Relaxed structures: amorphous SiO2/HfO2 with an oxide layer of 50% Ac and 50% Tm

Each slab has the added oxide between SiO2 below and HfO2 above. Learned potentials melted, quenched and relaxed it. DFT then relaxed only its middle, for up to 12 steps.

A slab (Ac4Hf24O108Si24Tm4), relaxed in r2SCAN:
164
Lattice="10.5 0 0 0 10.5 0 0 0 29" pbc="T T F"
O 4.413 2.258 5.09
O 3.94 5.146 5.14
O 2.058 3.404 5.279
O 4.41 7.723 5.394
O 1.858 6.798 5.549
O 5.436 10.142 5.481
O 2.868 0.084 5.551
Si 3.628 3.621 5.624
O 9.622 7.086 5.598
Si 4.308 0.776 5.839
O 0.536 1.276 5.787
O 7.02 7.79 5.756
Si 3.434 6.524 5.876
Si 5.616 8.594 6.045
O 0.703 9.109 5.968
O 10.113 3.799 6.12
Si 0.883 2.815 6.208
O 7.891 5.193 6.229
Si 0.564 7.515 6.226
Si 8.194 6.815 6.35
Si 1.424 10.497 6.287
O 8.135 2.381 6.941
Si 8.693 3.921 6.893
O 3.928 3.719 7.213
O 4.317 1.161 7.43
O 3.536 6.479 7.486
O 1.507 2.741 7.724
O 5.439 8.671 7.662
O 0.491 7.145 7.822
O 1.609 0.13 7.909
O 8.406 7.182 7.93
O 6.822 0.281 7.958
Si 7.302 1.797 8.225
Si 4.563 2.6 8.167
O 6.127 2.892 8.265
O 8.848 4.271 8.454
Si 1.221 1.483 8.711
Si 6.03 9.64 8.812
Si 9.74 7.282 8.869
Si 3.881 6.307 9.052
O 5.308 5.521 9.202
O 10.409 1.727 9.554
O 7.936 1.936 9.691
O 4.041 2.525 9.661
O 3.683 7.733 9.734
O 9.773 8.681 9.673
O 4.865 10.411 9.733
O 7.102 8.978 9.777
O 2.247 0.923 9.98
Si 8.835 4.84 9.963
O 2.906 5.289 9.962
O 9.921 6.08 9.95
Si 3.841 1.057 10.326
O 7.483 5.557 10.428
Si 5.961 5.048 10.634
Si 8.461 9.186 10.628
Si 9.231 1.794 10.7
Ac 1.849 8.504 10.91
O 8.886 0.168 11.036
O 9.235 3.63 11.005
O 6.011 3.573 11.23
Si 3.319 5.232 11.55
O 4.901 5.788 11.731
O 8.322 8.21 11.834
O 4.005 1.16 11.93
O 2.404 6.408 12.228
O 3.152 3.87 12.347
O 0.98 10.356 12.306
O 9.807 1.867 12.395
O 3.411 9.06 12.774
Tm 5.052 3.002 13.008
O 8.274 5.526 13.182
Si 10.305 0.496 13.257
Hf 9.114 3.87 13.262
Hf 2.732 0.251 13.387
O 0.536 7.729 13.356
O 0.552 5.091 13.566
Si 1.457 6.452 13.599
Tm 8.885 7.453 13.58
O 7.488 2.877 14.027
O 9.183 10.1 13.961
Ac 4.965 7.807 14.302
O 0.868 1.023 14.433
O 3.765 1.772 14.376
O 4.429 4.338 14.724
O 2.518 6.575 14.823
Ac 1.894 3.462 14.939
O 7.308 7.96 14.87
O 5.801 10.256 15.031
O 9.793 3.502 15.182
O 2.857 10.078 15.39
Tm 7.83 9.817 15.688
Hf 4.455 0.703 16.001
Hf 8.093 2.969 16.035
O 6.624 4.375 16.135
Si 4.995 4.184 16.207
Hf 1.134 0.021 16.538
O 4.295 7.939 16.592
O 1.845 4.844 16.793
O 7.623 1.273 16.911
O 4.684 2.696 16.861
O 9.7 10.358 16.852
O 1.58 1.835 17.05
Hf 2.829 6.56 16.99
O 4.681 5.377 17.255
O 0.956 7.348 17.305
O 8.464 6.513 17.52
O 8.573 3.961 17.714
Tm 10.367 5.31 17.737
O 4.797 0.345 17.887
Hf 6.924 5.166 18.047
O 7.436 9.186 18.073
O 1.882 9.815 18.219
Hf 8.553 0.374 18.622
Ac 4.96 8.661 18.834
Hf 5.123 2.064 19.017
O 6.119 3.734 19.034
O 0.769 4.026 19.033
Hf 1.324 2.269 19.087
O 2.943 7.14 19.051
Hf 8.457 7.712 19.079
Hf 1.119 8.21 19.128
O 9.787 9.229 19.261
O 10.121 1.31 19.501
O 6.683 6.669 19.495
O 6.75 0.986 19.585
O 3.207 1.66 19.602
O 10.194 6.629 19.559
O 1.405 2.541 21.223
O 4.906 2.539 21.221
O 8.407 2.539 21.221
O 1.405 7.792 21.23
O 4.904 7.79 21.225
O 8.41 7.788 21.228
O 1.408 0.014 21.42
O 4.908 0.013 21.418
O 8.411 0.012 21.42
O 1.407 5.266 21.423
O 4.906 5.265 21.421
O 8.409 5.264 21.421
Hf 3.158 1.128 21.706
Hf 6.66 1.127 21.705
Hf 10.159 1.128 21.707
Hf 3.157 6.38 21.713
Hf 6.658 6.377 21.712
Hf 10.158 6.38 21.715
Hf 1.407 3.792 22.809
Hf 4.907 3.79 22.807
Hf 8.408 3.79 22.807
Hf 1.408 9.044 22.813
Hf 4.908 9.043 22.809
Hf 8.41 9.042 22.811
O 3.159 2.497 23.177
O 6.657 2.498 23.175
O 10.155 2.496 23.18
O 3.156 4.938 23.236
O 6.657 4.938 23.235
O 10.157 4.937 23.237
O 3.163 7.749 23.185
O 6.655 7.749 23.18
O 10.156 7.747 23.189
O 3.157 10.19 23.233
O 6.659 10.19 23.232
O 10.16 10.189 23.236

A slab (Ac4Hf24O108Si24Tm4), relaxed in r2SCAN:
164
Lattice="10.5 0 0 0 10.5 0 0 0 30" pbc="T T F"
O 0.461 9.756 5.423
O 0.655 1.933 5.528
O 9.621 7.134 5.618
O 3.019 0.403 5.856
O 9.746 4.379 5.922
Si 1.363 0.512 6.032
Si 9.87 8.713 6.117
O 8.379 9.39 6.106
Si 10.28 2.947 6.513
O 5.738 10.232 6.536
Si 9.252 5.818 6.566
Si 4.124 10.233 6.913
O 7.651 5.815 6.971
O 4.944 6.432 7.05
O 3.642 8.702 6.974
O 8.962 2.128 7.051
Si 7.14 9.61 7.164
O 2.16 6.698 7.513
O 1.25 0.537 7.649
O 0.056 8.493 7.569
Si 3.674 7.267 7.685
O 0.745 3.134 7.829
Si 6.43 6.566 7.764
O 6.796 8.162 7.827
O 10.139 5.967 7.922
Si 0.728 7.141 8.165
O 7.773 0.113 8.277
O 4.055 0.388 8.407
Si 8.644 1.46 8.503
Si 0.999 1.764 8.685
O 10.073 1.272 9.308
O 6.143 5.999 9.286
O 3.961 7.389 9.28
O 7.901 2.532 9.462
O 2.306 1.934 9.636
Si 3.514 0.841 9.84
O 0.948 7.245 9.801
Si 4.759 6.282 10.164
O 4.104 4.915 10.569
O 4.817 1.343 10.673
O 2.809 10.214 10.774
Si 8.053 2.822 11.053
O 7.519 4.334 11.293
Si 0.91 7.267 11.413
O 6.314 9.592 11.42
O 4.893 7.271 11.459
O 9.512 2.804 11.727
Si 5.892 0.652 11.753
O 7.173 1.651 11.76
O 7.335 7.003 11.842
O 9.994 6.711 11.995
Si 6.121 8.088 12.048
O 1.014 8.781 11.983
Si 1.796 10.194 12.031
O 0.522 0.716 12.065
O 1.998 6.425 12.31
Si 7.226 5.466 12.398
Si 0.238 2.251 12.646
O 1.548 3.121 12.552
Ac 3.84 3.673 12.562
O 5.194 0.779 13.16
O 5.923 5.018 13.217
O 2.443 10.406 13.498
O 8.361 5.468 13.622
Si 9.634 6.487 13.557
O 5.898 8.214 13.621
Si 1.93 6.163 13.945
O 10.287 2.012 14.214
O 0.347 5.597 14.288
O 2.985 5.086 14.388
O 9.556 7.816 14.466
Ac 0.309 10.128 14.777
Tm 4.071 0.574 14.865
O 1.89 7.511 14.86
O 4.565 2.823 15
Si 5.615 8.154 15.186
Ac 6.482 4.453 15.51
O 4.29 9.02 15.502
O 6.942 8.856 15.778
O 5.284 6.735 15.895
O 2.079 1.173 16.334
Ac 0.228 3.508 16.254
Tm 0.034 7.101 16.384
Tm 3.192 7.512 16.638
O 9.064 5.354 16.701
O 8.925 10.256 16.741
O 4.973 0.875 16.86
O 8.68 2.528 16.945
O 1.205 9.015 16.93
Tm 3.802 2.716 16.967
O 1.583 5.779 17.028
Si 7.861 9.048 17.057
O 5.129 4.36 17.455
O 8.745 7.794 17.464
Hf 1.86 0.03 18.118
Hf 8.635 1.132 18.215
O 3.6 9.237 18.297
O 6.97 9.611 18.32
O 2.515 3.693 18.459
O 0.176 1.364 18.588
Hf 8.693 5.885 18.603
Hf 5.17 0.273 18.745
O 6.725 1.681 18.73
O 3.502 6.585 18.739
O 6.797 6.932 18.727
O 3.391 1.332 18.808
O 0.062 6.9 18.788
O 10.219 4.354 19.002
Hf 5.358 5.549 19.047
Hf 1.597 5.471 19.1
O 7.305 4.527 19.302
O 1.555 9.353 19.861
Hf 3.483 8.152 20.147
O 8.82 9.426 20.108
Hf 0.144 2.775 20.235
Hf 7.055 8.324 20.193
Hf 3.259 2.814 20.257
Hf 6.719 2.892 20.288
O 4.94 4.051 20.297
Hf 10.421 8.255 20.29
O 5.248 9.321 20.28
O 8.697 2.049 20.448
O 5.12 1.553 20.693
O 1.685 4.14 20.712
O 5.131 6.841 20.732
O 1.763 6.897 20.71
O 8.67 6.863 20.652
O 1.678 1.559 20.772
O 3.427 8.024 22.35
O 6.93 8.026 22.349
O 10.43 8.025 22.348
O 3.424 2.774 22.352
O 6.926 2.775 22.352
O 10.427 2.773 22.355
O 3.426 0.247 22.545
O 6.928 0.249 22.546
O 10.426 0.246 22.548
O 3.427 5.497 22.547
O 6.925 5.497 22.547
O 10.424 5.497 22.549
Hf 1.676 1.361 22.836
Hf 5.177 1.362 22.834
Hf 8.678 1.362 22.837
Hf 1.676 6.611 22.832
Hf 5.176 6.613 22.833
Hf 8.674 6.611 22.834
Hf 3.426 4.025 23.937
Hf 6.924 4.025 23.936
Hf 10.425 4.025 23.938
Hf 3.426 9.275 23.934
Hf 6.927 9.276 23.934
Hf 10.426 9.273 23.936
O 1.676 2.729 24.309
O 5.175 2.729 24.307
O 8.677 2.73 24.309
O 1.676 7.979 24.303
O 5.178 7.981 24.304
O 8.677 7.98 24.305
O 1.676 5.171 24.36
O 5.176 5.171 24.361
O 8.672 5.171 24.363
O 1.677 10.42 24.362
O 5.176 10.421 24.359
O 8.676 10.422 24.363

A slab (Ac4Hf24O108Si24Tm4), relaxed in r2SCAN:
164
Lattice="10.5 0 0 0 10.5 0 0 0 30" pbc="T T F"
O 3.448 8.718 5.437
O 0.634 7.739 5.591
O 6.03 9.548 5.566
O 8.596 8.468 5.925
O 4.009 0.845 6.033
Si 4.506 9.771 6.148
O 7.993 0.663 6.198
Si 2.166 7.961 6.163
O 9.42 3.087 6.317
Si 7.485 9.611 6.339
O 9.349 5.873 6.408
O 2.666 6.396 6.389
O 3.148 3.468 6.5
Si 9.773 7.464 6.481
O 10.472 0.589 6.583
Si 9.185 1.55 6.876
Si 3.411 1.947 7.096
Si 9.834 4.478 7.122
Si 2.521 4.906 7.097
O 0.948 4.583 7.271
O 1.863 9.152 7.277
Si 1.078 0.036 7.638
O 4.611 9.432 7.746
O 2.069 1.305 7.754
O 7.209 9.273 7.902
O 10.144 7.732 8.058
O 4.399 2.02 8.393
O 8.902 1.745 8.476
O 3.348 5.159 8.454
O 9.188 4.302 8.61
Si 5.838 8.989 8.7
O 0.243 10.16 8.978
O 5.655 7.423 9.089
Si 10.409 8.619 9.4
Si 9.328 2.924 9.51
O 5.614 4.121 9.636
Si 4.56 1.092 9.795
Si 4.046 4.578 9.777
O 5.464 10.19 9.791
O 0.388 2.637 10.073
O 1.196 8.085 10.218
O 2.974 1.11 10.327
O 9.104 8.586 10.377
O 8.054 3.039 10.543
O 2.934 3.647 10.527
Si 4.905 7.236 10.57
O 3.722 8.312 10.698
O 5.533 1.91 10.806
Si 1.924 2.354 10.769
Si 6.439 3.251 10.77
O 4.194 5.807 10.818
Si 2.277 8.3 11.425
O 6.012 7.404 11.696
Si 9.228 8.768 11.997
O 6.222 3.982 12.203
O 1.689 2.269 12.356
O 2.192 6.937 12.376
O 2.071 9.504 12.43
O 9.705 10.25 12.37
O 10.123 7.499 12.472
O 7.816 8.743 12.845
Si 0.811 6.706 13.234
Si 6.395 7.962 13.163
Tm 0.954 0.526 13.404
O 0.728 5.117 13.358
Ac 3.31 4.452 13.491
O 7.003 1.92 13.644
Si 6.643 3.449 13.729
O 5.421 8.947 13.889
Tm 8.204 0.283 14.1
O 8.054 4.326 14.121
O 6.667 6.635 14.075
O 9.867 1.621 14.492
Tm 10.33 3.657 14.68
O 5.444 3.958 14.67
O 1.013 7.422 14.718
O 9.163 6.576 14.796
Si 7.778 5.783 14.867
O 3.775 6.151 14.92
O 9.734 9.303 15.006
O 1.832 0.441 15.311
Si 10.052 7.798 15.443
Ac 3.491 8.651 15.357
O 1.898 3.462 15.485
O 4.71 0.828 15.721
O 7.84 0.41 16.203
O 7.246 5.444 16.335
Hf 5.053 5.697 16.496
Hf 3 1.406 16.611
O 10.043 4.169 16.701
O 4.641 7.478 17.015
O 10.004 7.61 17
Ac 10.14 0.408 17.091
Hf 6.157 0.959 17.05
O 3.672 4.43 17.32
O 6.595 2.878 17.426
Hf 1.606 4.239 17.446
O 2.849 10.148 17.495
Hf 8.261 4.01 17.858
O 1.518 2.285 18.021
O 4.405 1.576 18.24
O 6.026 9.894 18.396
O 9.223 2.31 18.49
O 5.848 5.479 18.512
O 1.153 5.89 18.511
O -0.001 9.278 18.824
O 8.682 5.641 18.924
Tm 5.037 3.515 19.039
Hf 9.988 7.2 18.978
Hf 4.09 10.218 19.227
O 2.867 3.828 19.752
O 2.952 8.628 19.753
O 7.503 3.692 19.854
O 8.139 7.787 19.941
O 8.075 0.461 20.228
O 2.596 0.666 20.207
Hf 6.886 5.93 20.167
Ac 3.084 6.256 20.243
Hf 1.595 2.423 20.251
Hf 6.933 9.405 20.253
Hf 1.244 9.534 20.318
Hf 8.78 2.275 20.464
O 0.005 3.608 20.692
O 5.605 7.535 20.708
O 0.516 7.606 20.735
O 5.335 0.22 20.762
O 0.15 0.83 20.773
O 5.323 4.558 20.838
O 1.577 2.368 22.398
O 6.826 2.357 22.399
O 1.579 5.856 22.393
O 6.828 5.86 22.396
O 1.579 9.359 22.398
O 6.829 9.354 22.399
O 4.301 2.357 22.592
O 9.549 2.362 22.59
O 4.303 5.857 22.589
O 9.552 5.86 22.586
O 4.303 9.356 22.59
O 9.554 9.362 22.592
Hf 0.167 0.613 22.882
Hf 5.418 0.607 22.883
Hf 0.17 4.111 22.88
Hf 5.418 4.108 22.882
Hf 0.17 7.608 22.877
Hf 5.421 7.606 22.882
Hf 2.833 2.359 23.981
Hf 8.083 2.359 23.982
Hf 2.834 5.856 23.978
Hf 8.086 5.857 23.98
Hf 2.834 9.356 23.98
Hf 8.084 9.357 23.981
O 1.542 7.608 24.349
O 1.54 0.614 24.352
O 3.98 0.605 24.405
O 6.79 0.608 24.352
O 9.231 0.61 24.407
O 1.541 4.114 24.355
O 3.983 4.107 24.406
O 6.793 4.111 24.352
O 9.234 4.109 24.405
O 3.983 7.606 24.406
O 6.793 7.609 24.356
O 9.234 7.607 24.402

A slab (Ac4Hf24O108Si24Tm4), relaxed in r2SCAN:
164
Lattice="10.5 0 0 0 10.5 0 0 0 29" pbc="T T F"
O 6.463 9.793 5.006
O 0.962 0.732 5.06
O 8.982 10.395 5.067
O 8.366 7.775 5.244
O 3.79 0.089 5.288
O 9.45 2.54 5.308
O 7.145 3.904 5.387
O 9.337 5.275 5.617
Si 7.912 9.303 5.585
Si 9.97 1.032 5.668
O 4.889 5.607 5.691
O 4.597 8.189 5.735
Si 5.062 9.721 5.845
Si 2.286 0.317 5.924
O 4.737 3.018 5.931
Si 8.681 3.822 5.955
Si 5.747 4.28 6.122
Si 9.066 6.73 6.299
Si 4.341 6.861 6.596
O 0.046 7.358 6.629
O 1.889 9.407 6.636
O 2.49 1.681 6.798
O 2.732 6.909 6.941
Si 3.699 2.698 7.12
Si 1.471 7.931 7.193
O 7.829 9.237 7.219
O 9.979 0.842 7.284
O 5.452 10.163 7.384
O 8.748 3.639 7.575
O 8.011 6.479 7.559
O 3.157 4.156 7.66
O 6.177 4.528 7.673
O 5.326 6.929 7.905
O 4.516 2.015 8.339
O 0.675 4.201 8.299
Si 6.609 5.971 8.28
Si 6.807 9.943 8.274
O 1.207 8.072 8.726
O 7.782 0.652 8.827
Si 9.428 0.793 8.814
Si 9.745 3.708 8.835
Si 2.138 4.371 8.991
O 9.754 2.231 9.511
O 6.658 8.943 9.547
O 10.239 10.098 9.624
O 2.476 3.032 9.825
Si 4.006 2.441 9.877
O 9.303 4.836 9.921
O 6.829 5.768 9.854
Si 1.072 9.166 9.863
O 2.412 10.028 10.027
O 2.078 5.626 10.092
O 5.013 3.562 10.375
Si 8.232 5.755 10.659
O 8.552 7.341 10.828
Si 7.345 8.483 10.944
O 3.887 1.321 11.043
O 1.058 8.034 11.075
Si 2.111 6.702 11.383
O 3.668 7.171 11.445
Si 3.035 10.498 11.492
O 8.162 9.702 11.634
O 6.198 7.849 11.867
Tm 6.118 3.434 12.046
O 4.311 9.617 12.003
O 7.961 4.987 12.088
O 7.199 1.677 12.365
Si 4.657 8.086 12.37
O 1.848 10.381 12.559
Si 7.87 0.314 12.812
O 1.614 6.484 12.905
O 5.789 5.386 13.293
Ac 0.038 8.737 13.271
O 9.341 0.511 13.509
Si 7.4 5.612 13.535
O 4.992 2.811 13.697
O 8.137 6.984 13.849
O 6.888 10.069 13.877
O 4.581 7.859 13.966
Tm 5.735 1.14 14.841
O 7.513 4.554 14.762
Hf 5.03 4.34 15.015
O 3.115 4.544 15.176
Ac 2.826 6.939 15.356
O 0.989 8.333 15.394
Hf 9.424 0.873 15.537
Ac 6.897 8.244 15.511
O 7.591 1.624 15.682
O 9.145 9.329 15.692
O 10.052 2.813 15.769
O 0.856 0.442 16.216
O 5.274 10.01 16.238
O 5.245 2.808 16.281
O 5.425 6.055 16.33
Ac 1.828 2.754 16.422
Tm 8.195 3.532 16.421
Hf 0.21 9.208 17.077
O 9.204 0.521 17.721
O 1.54 4.84 17.734
O 1.37 7.594 17.788
O 9.192 4.77 17.888
O 3.873 7.935 17.944
O 3.64 0.914 17.998
O 9.293 7.748 17.97
Hf 4.959 9.766 18.156
O 4.203 4.473 18.27
Hf 5.14 6.31 18.324
O 6.423 8.243 18.311
Tm 5.173 2.49 18.376
O 7.222 3.048 18.428
Hf 0.138 6.119 18.407
O 6.294 0.578 18.927
O 1.583 2.599 19.025
O 1.35 9.759 19.096
Hf 8.236 0.943 19.339
O 6.803 5.912 19.349
Hf 2.603 4.399 19.512
Hf 8.017 7.809 19.491
Hf 2.487 7.96 19.519
Hf 2.425 0.904 19.605
Hf 8.171 4.376 19.573
O 1.398 6.149 19.952
O 3.904 6.302 20.016
O 3.823 9.621 20.021
O 8.794 9.613 20.045
O 3.866 2.643 20.123
O 9.148 2.637 20.098
O 9.249 6.173 20.068
O 2.663 0.906 21.702
O 7.916 0.912 21.688
O 2.664 4.396 21.709
O 7.916 4.408 21.688
O 2.666 7.894 21.702
O 7.918 7.906 21.686
O 5.186 0.908 21.886
O 10.441 0.908 21.898
O 5.188 4.406 21.892
O 10.441 4.406 21.901
O 5.19 7.904 21.882
O 10.444 7.909 21.893
Hf 4.069 2.656 22.188
Hf 9.325 2.658 22.18
Hf 4.071 6.154 22.187
Hf 9.327 6.158 22.176
Hf 4.073 9.654 22.179
Hf 9.328 9.658 22.177
Hf 1.409 0.904 23.289
Hf 6.657 0.908 23.271
Hf 1.407 4.403 23.293
Hf 6.66 4.408 23.273
Hf 1.408 7.903 23.287
Hf 6.659 7.907 23.268
O 7.947 2.662 23.645
O 7.948 6.162 23.64
O 2.7 9.649 23.65
O 7.947 9.659 23.638
O 2.7 2.648 23.666
O 0.256 2.655 23.717
O 5.508 2.658 23.707
O 0.256 6.158 23.713
O 2.699 6.152 23.661
O 5.509 6.161 23.707
O 0.257 9.656 23.715
O 5.508 9.658 23.701

A slab (Ac4Hf24O108Si24Tm4), relaxed in r2SCAN:
164
Lattice="10.5 0 0 0 10.5 0 0 0 30" pbc="T T F"
O 3.967 4.629 5.35
O 3.258 1.998 5.585
O 1.226 3.705 5.641
O 4.621 7.228 5.683
Si 2.859 3.557 5.945
O 6.643 5.344 6.013
Si 5.016 5.669 6.097
O 6.356 9.007 6.347
O 9.648 1.973 6.413
O 9.304 4.615 6.393
O 3.869 9.921 6.402
O 8.404 7.239 6.451
Si 10.417 3.417 6.623
Si 4.815 8.59 6.617
O 8.76 9.915 6.574
Si 3.644 0.997 6.832
Si 8.084 5.656 6.778
Si 7.81 8.662 6.979
Si 8.967 0.831 7.362
O 5.014 1.647 7.42
O 2.965 3.715 7.556
O 4.716 5.544 7.675
O 7.546 1.38 7.92
O 2.458 1.23 7.974
O 0.539 3.223 8.142
O 4.599 8.04 8.146
O 2.336 6.853 8.33
O 8.011 5.58 8.406
Si 2.073 2.758 8.508
Si 6.07 1.26 8.567
Si 3.93 6.607 8.572
O 7.625 8.585 8.612
O 9.85 0.458 8.656
O 5.637 10.237 8.936
O 10.43 6.488 9.13
O 0.984 8.976 9.222
Si 1.225 7.374 9.383
Si 9.109 5.612 9.616
O 5.649 2.26 9.763
Si 6.917 9.599 9.795
Si 0.252 10.266 9.793
O 2.386 3.12 10.024
O 9.77 4.189 10.121
O 4.171 6.335 10.15
O 7.426 0.614 10.414
O 1.426 0.623 10.593
O 8.176 6 10.892
O 1.734 6.967 10.883
Si 6.621 1.988 11.04
O 9.777 9.823 11.011
O 7.449 3.397 11.063
O 6.829 8.817 11.218
Si 3.149 6.324 11.403
O 9.458 1.888 11.639
Si 2.308 3.429 11.583
Si 9.772 3.469 11.573
O 3.087 4.774 11.931
Si 7.601 4.822 11.904
O 0.804 3.631 12.141
Si 9.562 0.383 12.229
Si 1.887 0.679 12.164
O 5.908 1.666 12.411
O 2.749 2.078 12.405
O 8.994 4.35 12.709
O 6.329 5.162 12.718
O 3.479 7.189 12.694
Si 7.194 9.142 12.811
O 2.93 10.13 12.777
O 0.509 0.467 13.043
O 8.281 10.371 13.034
O 7.889 7.834 13.481
O 5.84 9.38 13.646
Tm 4.69 0.652 13.753
Tm 2.078 8.411 13.806
O 0.039 8.052 13.949
Ac 5.286 6.533 14.262
Si 9.11 7.735 14.621
Ac 0.466 4.425 14.958
O 9.054 6.235 15.193
O 3.508 4.938 15.352
O 3.284 8.169 15.402
O 4.364 1.178 15.739
O 8.764 8.75 15.881
O 9.166 3.52 15.984
O 7.331 0.863 16.469
O 1.072 6.066 16.498
Tm 3.862 3.156 16.584
O 6.034 3.831 16.602
O 5.463 6.92 16.566
O 1.657 2.839 16.718
Tm 3.062 6.546 16.817
Hf 7.741 2.773 17.025
Hf 8.782 10.226 17.34
Ac 5.24 9.708 17.438
Ac 9.561 6.542 17.62
O 9.723 1.47 17.757
Hf 6.029 5.543 17.827
O 4.073 4.914 18.156
O 10.236 9.053 18.18
O 7.833 4.561 18.274
Hf 0.905 2.315 18.424
O 7.259 7.174 18.462
O 3.719 7.874 18.47
O 3.476 2.463 18.815
O 7.475 10.001 18.841
O 7.264 2.215 19.039
O 0.378 4.113 19.136
O 1.57 0.528 19.453
O 0.454 7.029 19.647
O 4.639 10.499 19.59
O 5.853 5.464 19.983
Hf 0.266 9.174 20.048
Hf 3.897 4.107 20.063
Hf 7.426 3.944 20.195
Hf 3.26 1.081 20.328
Hf 3.67 7.487 20.341
O 9.579 0.234 20.442
Hf 7.821 0.861 20.419
Hf 7.378 7.19 20.411
O 2.646 5.686 20.462
Hf 0.43 5.406 20.628
O 8.766 5.531 20.572
O 2.351 2.985 20.921
O 5.51 3.076 20.898
O 5.574 8.051 20.904
O 8.984 8.271 20.901
O 2.16 8.64 20.905
O 8.804 2.741 20.967
O 0.316 1.55 22.532
O 3.82 1.551 22.537
O 7.317 1.553 22.535
O 0.318 6.8 22.533
O 3.82 6.801 22.535
O 7.313 6.801 22.537
O 0.32 4.076 22.728
O 3.821 4.078 22.728
O 7.315 4.079 22.729
O 0.318 9.328 22.727
O 3.821 9.328 22.729
O 7.316 9.329 22.727
Hf 2.07 2.962 23.015
Hf 5.568 2.961 23.02
Hf 9.067 2.962 23.017
Hf 2.068 8.213 23.014
Hf 5.569 8.211 23.018
Hf 9.067 8.213 23.017
Hf 0.319 0.3 24.117
Hf 3.821 0.297 24.119
Hf 7.319 0.298 24.119
Hf 0.32 5.548 24.116
Hf 3.82 5.547 24.119
Hf 7.317 5.547 24.121
O 2.065 1.593 24.489
O 5.572 1.592 24.495
O 9.07 1.592 24.492
O 2.071 4.4 24.543
O 9.068 4.398 24.543
O 2.066 6.842 24.486
O 5.568 6.84 24.493
O 9.07 6.839 24.487
O 5.569 9.649 24.546
O 9.067 9.65 24.543
O 2.071 9.652 24.541
O 5.567 4.397 24.55

A slab (Ac4Hf24O108Si24Tm4), relaxed in r2SCAN:
164
Lattice="10.5 0 0 0 10.5 0 0 0 30" pbc="T T F"
O 2.502 4.258 5.303
O 5.231 5.897 5.525
O 10.445 3.09 5.721
Si 3.899 4.96 5.952
O 7.493 2.953 6.146
O 7.966 6.501 6.181
Si 1.437 3.488 6.316
O 4.702 3.563 6.28
Si 9.06 3.06 6.661
Si 6.396 6.218 6.669
O 0.376 6.528 6.694
O 3.147 6.063 6.925
O 2.119 2.193 6.98
Si 6.14 3.351 7.029
Si 9.309 6.097 7.064
O 9.16 4.525 7.306
O 5.918 7.503 7.524
O 6.425 4.864 7.606
Si 1.668 5.991 7.615
O 9.197 1.808 7.695
O 1.319 4.409 7.675
O 5.834 2.175 8.098
O 3.481 0.656 8.344
O 5.696 10.062 8.263
Si 2.323 1.757 8.532
O 9.209 6.753 8.512
Si 6.169 8.598 8.684
Si 5.029 0.92 8.763
O 7.749 8.847 8.875
O 0.892 1.212 9.054
O 1.892 6.64 9.095
Si 9.854 1.72 9.177
Si 8.924 7.939 9.529
O 2.861 2.804 9.663
O 10.201 8.887 9.791
O 9.696 3.246 9.857
O 5.324 8.165 9.954
O 5.161 0.868 10.404
O 9.065 1.09 10.518
O 2.174 9.671 10.602
Si 2.061 6.356 10.677
O 8.475 7.123 10.844
Si 0.814 8.949 10.983
Si 2.805 3.542 11.129
O 1.764 4.803 11.05
O 3.593 6.574 11.117
Si 8.995 2.687 11.232
Si 4.847 7.537 11.335
O 1.081 7.378 11.449
Tm 3.486 0.294 11.763
O 7.514 2.746 11.77
O 4.197 3.808 11.787
Tm 6.916 0.609 11.943
O 6.082 6.65 11.918
O 2.043 2.404 12.136
Si 7.53 7.461 12.108
O 7.237 9.023 12.169
O 0.125 9.743 12.234
O 4.386 8.755 12.317
O 10.004 3.133 12.462
O 5.066 1.023 13.102
Si 0.851 2.677 13.247
O 8.2 6.843 13.425
O 2.373 9.849 13.65
Si 0.746 10.108 13.685
Ac 5.516 4.235 13.77
O 0.664 1.273 13.99
O 7.294 0.452 14.141
Tm 9.561 5.462 14.228
O 1.065 3.894 14.342
Hf 4.016 8.551 14.334
Si 5.78 0.798 14.582
O 7.867 4.074 14.593
O 5.158 6.979 14.572
O 0.358 6.981 14.754
O 10.35 9.572 14.862
O 5.166 9.891 15.207
O 3.526 4.382 15.389
Ac 7.532 8.362 15.447
O 5.517 2.089 15.473
O 2.839 7.557 15.568
Si 1.984 4.151 15.802
Si 1.307 7.137 16.016
O 8.582 5.91 16.131
Si 7.704 4.531 16.168
O 6.101 4.8 16.408
O 1.527 5.561 16.507
Tm 4.349 6.24 16.659
Ac 0.1 0.428 16.788
O 1.59 2.952 16.787
O 8.335 3.327 17.101
O 5.732 7.789 17.21
O 1.058 8.182 17.222
O 8.761 9.364 17.177
Ac 5.229 2.792 17.884
O 3.167 1.661 18.588
O 3.458 4.406 18.579
O 3.469 7.055 18.559
O 10.49 2.012 18.8
O 0.08 4.568 18.928
O 3.523 9.546 18.941
Hf 1.784 3.088 18.998
O 0.154 9.916 18.967
O 6.863 9.875 18.967
Hf 8.885 3.448 19.059
O 7.012 4.291 19.057
Hf 5.292 8.386 19.066
Hf 8.741 8.707 19.056
Hf 1.77 8.325 19.194
O 7.447 7.249 19.423
O 10.242 7.387 19.496
O 5.318 1.586 20.071
O 8.486 1.766 20.187
Hf 3.564 5.625 20.216
Hf 3.494 0.545 20.307
O 5.182 6.87 20.388
Hf 10.498 0.695 20.492
Hf 6.834 5.622 20.495
Hf 0.19 5.759 20.528
Hf 6.881 0.514 20.59
O 1.749 1.676 20.602
O 1.93 6.834 20.561
O 1.824 4.343 20.778
O 8.806 4.759 20.842
O 5.169 4.458 20.905
O 1.742 9.653 20.851
O 5.216 9.668 20.912
O 8.778 9.755 20.856
O 3.49 2.644 22.484
O 6.992 2.646 22.483
O 10.492 2.644 22.483
O 3.491 7.894 22.486
O 6.995 7.895 22.485
O 10.493 7.894 22.485
O 3.497 5.17 22.68
O 6.997 5.173 22.677
O 10.498 5.171 22.68
O 3.496 10.42 22.68
O 6.996 10.421 22.677
O 10.496 10.42 22.679
Hf 1.746 4.056 22.969
Hf 5.247 4.057 22.967
Hf 8.747 4.058 22.967
Hf 1.746 9.306 22.971
Hf 5.246 9.308 22.969
Hf 8.746 9.307 22.97
Hf 3.497 1.393 24.068
Hf 6.997 1.394 24.066
Hf 10.497 1.393 24.067
Hf 3.498 6.641 24.07
Hf 6.998 6.642 24.069
Hf 10.498 6.642 24.07
O 1.743 2.686 24.442
O 5.244 2.687 24.439
O 8.744 2.687 24.439
O 1.743 7.936 24.445
O 5.244 7.937 24.441
O 8.746 7.937 24.443
O 1.747 0.245 24.494
O 5.248 0.246 24.492
O 8.746 0.245 24.493
O 1.749 5.494 24.495
O 5.249 5.495 24.493
O 8.748 5.496 24.493
